Relaxed structures from a DFT study of V on Zr's site at the I2 stacking fault on (0001) in Zr (P63/mmc)

They can include metastable forms and reference structures, such as a clean host or a free molecule. Learned potentials proposed many of the starting structures, and made any amorphous part.

A guest at one site (VZr119, net moment 2.1 μB), relaxed in r2SCAN:
120
Lattice="9.7341 -5.62 0 0 11.24 0 -1.6224 -0.9367 25.819" pbc="T T T"
Zr 3.241 0.046 0.036
Zr 1.66 2.784 0.036
Zr 4.831 2.789 0.036
V 3.271 1.889 2.536
Zr 6.49 -3.747 2.559
Zr 8.132 -0.951 2.557
Zr 1.6 -0.893 2.558
Zr 4.881 -0.892 2.558
Zr 0.027 1.832 2.558
Zr 6.466 1.836 2.558
Zr 1.668 4.674 2.558
Zr 4.823 4.682 2.558
Zr 8.087 4.669 2.557
Zr 0 7.493 2.559
Zr 3.242 7.519 2.557
Zr 4.861 -2.794 5.119
Zr 8.127 -2.818 5.12
Zr -0.031 -0.018 5.139
Zr 3.238 0.048 5.065
Zr 6.51 -0.017 5.138
Zr 1.66 2.78 5.065
Zr 4.824 2.785 5.063
Zr 8.091 2.801 5.122
Zr 0.011 5.606 5.119
Zr 3.241 5.646 5.138
Zr 6.471 5.607 5.122
Zr 1.623 8.447 5.12
Zr 6.483 -3.75 7.697
Zr 1.629 -0.934 7.706
Zr 4.845 -0.935 7.704
Zr 8.102 -0.938 7.716
Zr 0.006 1.878 7.706
Zr 3.24 1.87 7.677
Zr 6.471 1.879 7.705
Zr 1.613 4.664 7.704
Zr 4.863 4.665 7.705
Zr 8.108 4.681 7.718
Zr -0.006 7.49 7.697
Zr 3.239 7.485 7.716
Zr 4.862 -2.814 10.294
Zr 8.105 -2.815 10.294
Zr -0.005 -0.003 10.302
Zr 3.238 -0.002 10.292
Zr 6.481 -0.003 10.3
Zr 1.617 2.805 10.292
Zr 4.86 2.806 10.292
Zr 8.107 2.805 10.295
Zr -0.006 5.618 10.294
Zr 3.238 5.614 10.3
Zr 6.482 5.618 10.295
Zr 1.615 8.426 10.294
Zr 8.117 -4.679 12.89
Zr 3.25 -1.869 12.887
Zr 6.496 -1.871 12.89
Zr 1.628 0.94 12.891
Zr 4.873 0.941 12.89
Zr 8.119 0.94 12.89
Zr 0.007 3.749 12.887
Zr 3.251 3.75 12.89
Zr 6.495 3.75 12.888
Zr 1.628 6.561 12.89
Zr 4.873 6.561 12.89
Zr 0.006 9.369 12.89
Zr 6.496 -3.743 15.482
Zr 1.629 -0.932 15.482
Zr 4.874 -0.934 15.48
Zr 8.118 -0.934 15.482
Zr 0.007 1.877 15.482
Zr 3.25 1.876 15.483
Zr 6.496 1.878 15.481
Zr 1.628 4.688 15.48
Zr 4.874 4.687 15.481
Zr 8.117 4.686 15.48
Zr 0.006 7.497 15.482
Zr 3.25 7.497 15.482
Zr 8.115 -4.682 18.073
Zr 3.246 -1.872 18.072
Zr 6.491 -1.872 18.073
Zr 1.625 0.938 18.078
Zr 4.869 0.938 18.073
Zr 8.114 0.938 18.075
Zr 0.002 3.747 18.072
Zr 3.247 3.748 18.073
Zr 6.492 3.748 18.073
Zr 1.625 6.558 18.073
Zr 4.869 6.558 18.075
Zr 0.002 9.369 18.073
Zr 4.865 -0.934 20.646
Zr 1.623 4.68 20.646
Zr 8.117 4.686 20.646
Zr 6.492 -3.75 20.65
Zr 1.624 -0.936 20.654
Zr 8.117 -0.935 20.651
Zr 0.001 1.874 20.654
Zr 3.246 1.874 20.654
Zr 6.49 1.87 20.65
Zr 4.865 4.686 20.65
Zr -0.001 7.497 20.65
Zr 3.249 7.497 20.651
Zr 8.121 -4.677 23.234
Zr 3.233 -1.869 23.235
Zr 6.489 -1.873 23.221
Zr 4.857 0.943 23.234
Zr 8.112 0.937 23.242
Zr -0.002 3.734 23.235
Zr 3.246 3.735 23.234
Zr 6.489 3.746 23.22
Zr 1.623 6.556 23.221
Zr 4.867 6.557 23.242
Zr 0.01 9.372 23.234
Zr 1.622 0.937 23.256
Zr 6.506 -3.753 25.808
Zr 3.243 -3.73 25.809
Zr 4.89 -0.951 25.791
Zr 6.474 1.866 25.808
Zr -1.609 4.673 25.809
Zr 1.621 4.71 25.791
Zr 4.853 4.674 25.808
Zr 8.085 4.668 25.789
Zr 0.003 7.511 25.808

A guest at one site (VZr119, net moment 1.3 μB), relaxed in r2SCAN:
120
Lattice="9.7341 -5.62 0 0 11.24 0 -1.6224 -0.9367 25.819" pbc="T T T"
Zr 6.493 -3.752 2.561
Zr 1.622 -0.939 2.569
Zr 4.864 -0.931 2.565
Zr 8.103 -0.943 2.565
Zr -0.002 1.874 2.569
Zr 3.236 1.868 2.561
Zr 6.493 1.869 2.564
Zr 1.626 4.677 2.565
Zr 4.865 4.689 2.564
Zr 8.106 4.68 2.569
Zr -0.002 7.499 2.561
Zr 3.235 7.489 2.565
Zr 4.864 -2.812 5.125
Zr 8.115 -2.815 5.146
Zr 3.235 -0.006 5.146
Zr 1.612 2.805 5.146
Zr 4.862 2.807 5.125
Zr 8.107 2.815 5.145
Zr -0.003 5.619 5.125
Zr 6.491 5.613 5.145
Zr 1.62 8.436 5.146
Zr -0.004 -0.002 5.158
Zr 6.486 -0.002 5.15
Zr 3.241 5.618 5.15
Zr 6.459 -3.738 7.709
Zr 4.845 -0.948 7.729
Zr 8.116 -0.949 7.728
Zr 3.259 1.882 7.711
Zr 6.482 1.884 7.728
Zr 1.601 4.67 7.729
Zr 4.873 4.671 7.728
Zr -0.008 7.462 7.709
Zr 3.236 7.504 7.728
Zr 1.567 -0.915 7.761
Zr -0.009 1.815 7.761
Zr 8.149 4.705 7.759
Zr 4.866 -2.818 10.312
Zr 8.122 -2.84 10.3
V -0.008 -0.005 10.313
Zr 3.199 -0.008 10.302
Zr 6.481 -0.004 10.3
Zr 1.592 2.774 10.302
Zr 4.852 2.801 10.313
Zr 8.119 2.837 10.299
Zr -0.007 5.623 10.312
Zr 3.237 5.614 10.3
Zr 6.517 5.613 10.299
Zr 1.602 8.454 10.3
Zr 8.146 -4.693 12.842
Zr 0.009 9.402 12.842
Zr 3.271 -1.879 12.905
Zr 6.513 -1.871 12.884
Zr 1.61 0.93 12.851
Zr 4.866 0.93 12.883
Zr 8.116 0.957 12.882
Zr 3.239 3.749 12.883
Zr 6.481 3.742 12.903
Zr 0.008 3.772 12.905
Zr 1.636 6.576 12.884
Zr 4.887 6.551 12.882
Zr 6.515 -3.752 15.454
Zr 1.625 -0.93 15.464
Zr 4.879 -0.936 15.479
Zr 8.122 -0.925 15.48
Zr 0.007 1.872 15.464
Zr 3.236 1.869 15.457
Zr 6.491 1.876 15.478
Zr 1.629 4.693 15.479
Zr 4.87 4.684 15.478
Zr 8.124 4.69 15.462
Zr 0.008 7.518 15.454
Zr 3.259 7.496 15.48
Zr 8.117 -4.681 18.055
Zr 3.247 -1.869 18.068
Zr 6.493 -1.874 18.06
Zr 1.625 0.938 18.056
Zr 4.87 0.94 18.061
Zr 8.118 0.942 18.06
Zr 0.005 3.746 18.068
Zr 3.249 3.748 18.061
Zr 6.495 3.75 18.068
Zr 1.623 6.56 18.06
Zr 4.874 6.559 18.06
Zr 0.004 9.37 18.055
Zr 6.492 -3.746 20.635
Zr 1.624 -0.935 20.638
Zr 4.87 -0.935 20.64
Zr 8.113 -0.935 20.637
Zr 0.002 1.874 20.638
Zr 3.246 1.874 20.634
Zr 6.491 1.875 20.639
Zr 1.625 4.685 20.64
Zr 4.869 4.684 20.639
Zr 8.114 4.685 20.637
Zr 0.002 7.495 20.635
Zr 3.247 7.494 20.637
Zr 8.111 -4.686 23.22
Zr 3.244 -1.875 23.222
Zr 6.491 -1.873 23.221
Zr 1.624 0.938 23.218
Zr 4.866 0.938 23.22
Zr 8.112 0.934 23.219
Zr -0.002 3.747 23.222
Zr 3.245 3.745 23.22
Zr 6.492 3.748 23.223
Zr 1.623 6.558 23.221
Zr 4.865 6.558 23.219
Zr -0.003 9.367 23.22
Zr 6.49 -3.748 25.799
Zr -1.622 -0.936 25.806
Zr 1.622 -0.937 25.8
Zr 4.867 -0.937 25.802
Zr 8.111 -0.936 25.803
Zr -0.001 1.873 25.8
Zr 3.244 1.873 25.802
Zr 6.489 1.874 25.8
Zr 1.622 4.684 25.802
Zr 4.867 4.683 25.8
Zr 0 7.495 25.799
Zr 3.245 7.493 25.803

A guest at one site (VZr119, net moment 2.3 μB), relaxed in r2SCAN:
120
Lattice="9.7341 -5.62 0 0 11.24 0 -1.6224 -0.9367 25.819" pbc="T T T"
Zr 6.488 -3.747 2.577
Zr 1.631 -0.933 2.572
Zr 4.855 -0.933 2.572
Zr 8.111 -0.938 2.553
Zr 0.008 1.879 2.572
Zr 3.243 1.872 2.59
Zr 6.479 1.879 2.572
Zr 1.62 4.671 2.572
Zr 4.867 4.672 2.572
Zr 8.11 4.682 2.551
Zr -0.001 7.493 2.577
Zr 3.244 7.494 2.553
Zr 4.859 -2.8 5.14
Zr 8.122 -2.812 5.14
Zr -0.033 -0.019 5.119
Zr 6.517 -0.018 5.12
Zr 8.096 2.808 5.139
Zr 0.005 5.608 5.14
Zr 6.48 5.607 5.139
Zr 3.242 5.653 5.12
Zr 1.626 8.44 5.14
Zr 3.24 0.046 5.188
Zr 1.66 2.783 5.188
Zr 4.824 2.785 5.187
Zr 6.484 -3.75 7.719
Zr 8.131 -0.955 7.726
Zr 1.59 -0.898 7.712
Zr 4.886 -0.899 7.711
Zr 0.018 1.826 7.712
Zr 6.462 1.828 7.711
V 3.253 1.878 7.713
Zr 1.665 4.681 7.711
Zr 4.814 4.682 7.711
Zr 8.081 4.665 7.726
Zr -0.006 7.49 7.719
Zr 3.239 7.519 7.726
Zr 3.236 0.027 10.231
Zr 1.642 2.789 10.231
Zr 4.835 2.791 10.229
Zr 4.871 -2.793 10.3
Zr 8.118 -2.831 10.3
Zr -0.033 -0.019 10.315
Zr 6.509 -0.019 10.314
Zr 8.091 2.788 10.3
Zr 0.017 5.614 10.3
Zr 3.237 5.646 10.314
Zr 6.46 5.613 10.3
Zr 1.607 8.446 10.3
Zr 8.11 -4.682 12.9
Zr 3.25 -1.851 12.864
Zr 6.5 -1.875 12.902
Zr 1.633 0.943 12.862
Zr 4.867 0.942 12.859
Zr 8.124 0.937 12.901
Zr 0.022 3.74 12.864
Zr 3.249 3.744 12.859
Zr 6.478 3.74 12.866
Zr 1.626 6.567 12.902
Zr 4.873 6.567 12.901
Zr 0 9.365 12.9
Zr 6.495 -3.745 15.491
Zr 1.628 -0.929 15.468
Zr 4.871 -0.927 15.468
Zr 8.129 -0.939 15.476
Zr 0.009 1.875 15.468
Zr 3.251 1.877 15.463
Zr 6.49 1.874 15.468
Zr 1.632 4.682 15.468
Zr 4.868 4.684 15.468
Zr 8.108 4.681 15.475
Zr 0.004 7.497 15.491
Zr 3.252 7.509 15.476
Zr 8.117 -4.682 18.068
Zr 3.247 -1.871 18.062
Zr 6.491 -1.869 18.067
Zr 1.626 0.939 18.062
Zr 4.867 0.939 18.063
Zr 8.111 0.937 18.069
Zr 0.003 3.747 18.062
Zr 3.247 3.746 18.063
Zr 6.491 3.748 18.061
Zr 1.626 6.556 18.067
Zr 4.867 6.556 18.069
Zr 0.003 9.37 18.068
Zr 6.491 -3.744 20.644
Zr 1.625 -0.932 20.641
Zr 4.871 -0.936 20.64
Zr 8.113 -0.938 20.643
Zr 0.005 1.873 20.641
Zr 3.244 1.873 20.643
Zr 6.49 1.876 20.641
Zr 1.625 4.686 20.64
Zr 4.869 4.683 20.641
Zr 8.112 4.683 20.641
Zr 0.003 7.494 20.644
Zr 3.244 7.495 20.643
Zr 8.113 -4.683 23.223
Zr 3.244 -1.872 23.223
Zr 6.488 -1.874 23.226
Zr 1.622 0.937 23.23
Zr 4.867 0.937 23.223
Zr 8.111 0.937 23.226
Zr 0.001 3.745 23.223
Zr 3.245 3.746 23.223
Zr 6.49 3.747 23.225
Zr 1.622 6.556 23.226
Zr 4.867 6.556 23.226
Zr 0.001 9.367 23.223
Zr 6.491 -3.753 25.805
Zr 3.25 -3.742 25.805
Zr -1.616 -0.933 25.801
Zr 1.623 -0.938 25.81
Zr 4.862 -0.933 25.802
Zr -0.001 1.874 25.81
Zr 3.247 1.874 25.81
Zr 6.489 1.868 25.805
Zr -1.616 4.686 25.805
Zr 1.623 4.677 25.802
Zr 4.862 4.686 25.805
Zr -0.005 7.498 25.805

A guest at one site (VZr119, net moment 2.1 μB), relaxed in r2SCAN:
120
Lattice="9.7341 -5.62 0 0 11.24 0 -1.6224 -0.9367 25.819" pbc="T T T"
Zr 8.114 -0.954 2.544
Zr 1.586 -0.907 2.5
Zr 4.849 -0.932 2.547
Zr 0.008 1.827 2.5
Zr 6.503 1.883 2.549
Zr 1.618 4.665 2.547
Zr 4.882 4.691 2.549
Zr 8.144 4.702 2.498
Zr 3.231 7.504 2.544
Zr 6.468 -3.733 2.563
Zr 3.272 1.889 2.566
Zr 0.001 7.468 2.563
Zr 4.866 -2.813 5.129
Zr 8.122 -2.816 5.114
Zr -0.003 -0.002 5.091
Zr 3.233 -0.007 5.117
Zr 6.487 -0.003 5.11
Zr 1.61 2.803 5.117
Zr 4.865 2.809 5.133
Zr 8.109 2.82 5.116
Zr -0.003 5.621 5.129
Zr 3.241 5.619 5.11
Zr 6.497 5.612 5.116
Zr 1.623 8.442 5.114
Zr 6.489 -3.751 7.713
Zr 1.618 -0.941 7.704
Zr 4.861 -0.935 7.709
Zr 8.102 -0.943 7.708
Zr -0.006 1.872 7.704
Zr 3.236 1.868 7.714
Zr 6.489 1.868 7.709
Zr 1.62 4.677 7.709
Zr 4.862 4.685 7.709
Zr 8.105 4.679 7.704
Zr -0.004 7.495 7.713
Zr 3.234 7.488 7.708
Zr 4.861 -2.813 10.3
Zr 8.107 -2.813 10.302
Zr -0.007 -0.004 10.294
Zr 3.239 -0.003 10.301
Zr 6.483 -0.004 10.299
Zr 1.616 2.806 10.301
Zr 4.861 2.807 10.301
Zr 8.106 2.807 10.301
Zr -0.006 5.617 10.3
Zr 3.238 5.617 10.299
Zr 6.483 5.617 10.301
Zr 1.617 8.427 10.302
Zr 8.119 -4.682 12.894
Zr 3.252 -1.87 12.895
Zr 6.497 -1.87 12.895
Zr 1.627 0.94 12.891
Zr 4.873 0.94 12.893
Zr 8.118 0.94 12.892
Zr 0.007 3.752 12.895
Zr 3.251 3.75 12.893
Zr 6.496 3.75 12.897
Zr 1.629 6.561 12.895
Zr 4.873 6.561 12.892
Zr 0.005 9.372 12.894
Zr 6.496 -3.744 15.485
Zr 1.628 -0.933 15.484
Zr 4.874 -0.932 15.488
Zr 8.118 -0.932 15.486
Zr 0.006 1.877 15.484
Zr 3.251 1.877 15.484
Zr 6.495 1.876 15.485
Zr 1.629 4.687 15.488
Zr 4.872 4.687 15.485
Zr 8.118 4.687 15.489
Zr 0.006 7.498 15.485
Zr 3.252 7.497 15.486
Zr 8.115 -4.682 18.082
Zr 3.247 -1.868 18.077
Zr 6.489 -1.875 18.078
Zr 1.622 0.937 18.072
Zr 4.874 0.937 18.078
Zr 8.115 0.943 18.073
Zr 0.006 3.746 18.077
Zr 6.492 3.748 18.081
Zr 3.248 3.752 18.078
Zr 1.621 6.557 18.078
Zr 4.874 6.556 18.073
Zr 0.002 9.368 18.082
Zr 8.113 -0.934 20.641
Zr 3.247 1.874 20.639
Zr 3.247 7.493 20.641
Zr 6.504 -3.75 20.657
Zr 1.615 -0.941 20.653
Zr 4.869 -0.937 20.662
Zr -0.007 1.869 20.653
Zr 6.491 1.886 20.654
Zr 1.623 4.685 20.662
Zr 4.879 4.678 20.654
Zr 8.113 4.684 20.679
Zr 0.005 7.507 20.657
Zr 3.229 -1.867 23.231
Zr 6.493 -1.889 23.234
Zr 4.883 0.947 23.229
Zr 8.114 0.911 23.214
Zr 1.651 0.953 23.211
Zr -0.002 3.73 23.231
Zr 3.261 3.755 23.229
Zr 1.61 6.568 23.234
Zr 4.846 6.571 23.214
Zr 8.121 -4.73 23.277
Zr 6.525 3.767 23.28
Zr -0.036 9.398 23.277
Zr 6.481 -3.797 25.796
Zr 3.226 -3.732 25.797
Zr 1.589 -0.896 25.796
Zr 4.864 -0.938 25.797
Zr 0.018 1.824 25.796
Zr 3.266 1.886 25.797
Zr 6.526 1.872 25.797
V 8.051 4.648 25.801
Zr -1.619 4.66 25.797
Zr 1.619 4.681 25.797
Zr 4.884 4.716 25.797
Zr -0.048 7.511 25.796
